Relaxed structures: P63/mmc MoSe2(0001) on P42/mbc SeO2(100)

9 cells of MoSe2(0001) on 2 of SeO2(100), with [2-1-10] along [01-1]; the film is strained by +1.9% and −4.1% in the plane and +0.9% along its normal. The learned potential PET-MAD placed the film on the substrate, for up to three pairs of terminations. DFT then relaxed up to 6 Å on each side of the interface, with the rest of the substrate held and the rest of the film rigid, and the same atoms of each slab alone.

The strained slab of P63/mmc MoSe2(0001) alone (36 Mo and 72 Se atoms), relaxed in r2SCAN+rVV10:
108
Lattice="5.0592 8.2437 0 -5.0592 8.2437 0 0 0 38.4" pbc="T T F"
Se 0.066 2.943 7.602
Se -1.621 5.691 7.602
Se 1.752 5.691 7.602
Se -3.307 8.438 7.602
Se 0.066 8.438 7.602
Se 3.438 8.438 7.602
Se -1.621 11.186 7.602
Se 1.752 11.186 7.602
Se 0.066 13.934 7.602
Mo 0.066 1.088 9.269
Mo -1.621 3.836 9.269
Mo 1.752 3.836 9.269
Mo -3.307 6.584 9.269
Mo 0.066 6.584 9.269
Mo 3.439 6.584 9.269
Mo -1.62 9.331 9.269
Mo 1.752 9.332 9.269
Mo 0.066 12.079 9.269
Se 0.066 2.944 10.938
Se -1.621 5.691 10.938
Se 1.752 5.692 10.938
Se -3.307 8.44 10.938
Se 0.066 8.44 10.938
Se 3.439 8.439 10.938
Se -1.621 11.187 10.937
Se 1.752 11.187 10.938
Se 0.066 13.935 10.938
Se 0.064 1.112 14.224
Se -1.623 3.86 14.224
Se 1.75 3.86 14.224
Se -3.309 6.608 14.224
Se 0.064 6.608 14.224
Se 3.436 6.608 14.224
Se -1.623 9.356 14.224
Se 1.75 9.356 14.224
Se 0.063 12.104 14.224
Mo 0.064 2.967 15.896
Mo -1.623 5.715 15.896
Mo 1.75 5.715 15.896
Mo -3.309 8.463 15.896
Mo 0.064 8.463 15.896
Mo 3.436 8.463 15.896
Mo -1.623 11.211 15.896
Mo 1.75 11.211 15.896
Mo 0.064 13.959 15.896
Se 0.062 1.113 17.568
Se -1.624 3.861 17.568
Se 1.749 3.861 17.568
Se -3.31 6.608 17.568
Se 0.062 6.608 17.568
Se 3.435 6.608 17.568
Se -1.624 9.356 17.568
Se 1.749 9.356 17.568
Se 0.062 12.104 17.568
Se 0.061 2.95 20.838
Se -1.625 5.697 20.838
Se 1.748 5.698 20.838
Se -3.312 8.445 20.838
Se 0.061 8.445 20.838
Se 3.434 8.445 20.838
Se -1.625 11.193 20.838
Se 1.748 11.193 20.838
Se 0.061 13.941 20.838
Mo 0.061 1.095 22.509
Mo -1.626 3.843 22.509
Mo 1.747 3.843 22.509
Mo -3.312 6.591 22.509
Mo 0.061 6.591 22.509
Mo 3.434 6.591 22.509
Mo -1.625 9.339 22.509
Mo 1.747 9.339 22.509
Mo 0.061 12.087 22.509
Se 0.062 2.949 24.18
Se -1.624 5.697 24.18
Se 1.749 5.697 24.18
Se -3.31 8.445 24.18
Se 0.062 8.445 24.18
Se 3.435 8.445 24.18
Se -1.624 11.193 24.18
Se 1.749 11.193 24.18
Se 0.062 13.941 24.18
Se 0.065 1.121 27.484
Se -1.622 3.869 27.484
Se 1.751 3.869 27.484
Se -3.308 6.617 27.484
Se 0.065 6.617 27.484
Se 3.438 6.617 27.484
Se -1.622 9.364 27.484
Se 1.751 9.364 27.484
Se 0.065 12.112 27.484
Mo 0.065 2.978 29.147
Mo -1.621 5.726 29.147
Mo 1.752 5.726 29.147
Mo -3.308 8.474 29.147
Mo 0.065 8.474 29.147
Mo 3.438 8.474 29.147
Mo -1.621 11.222 29.147
Mo 1.752 11.222 29.147
Mo 0.065 13.97 29.147
Se 0.066 1.124 30.814
Se -1.621 3.872 30.814
Se 1.752 3.872 30.814
Se -3.307 6.62 30.814
Se 0.066 6.62 30.814
Se 3.438 6.62 30.814
Se -1.621 9.367 30.814
Se 1.752 9.367 30.814
Se 0.066 12.115 30.814
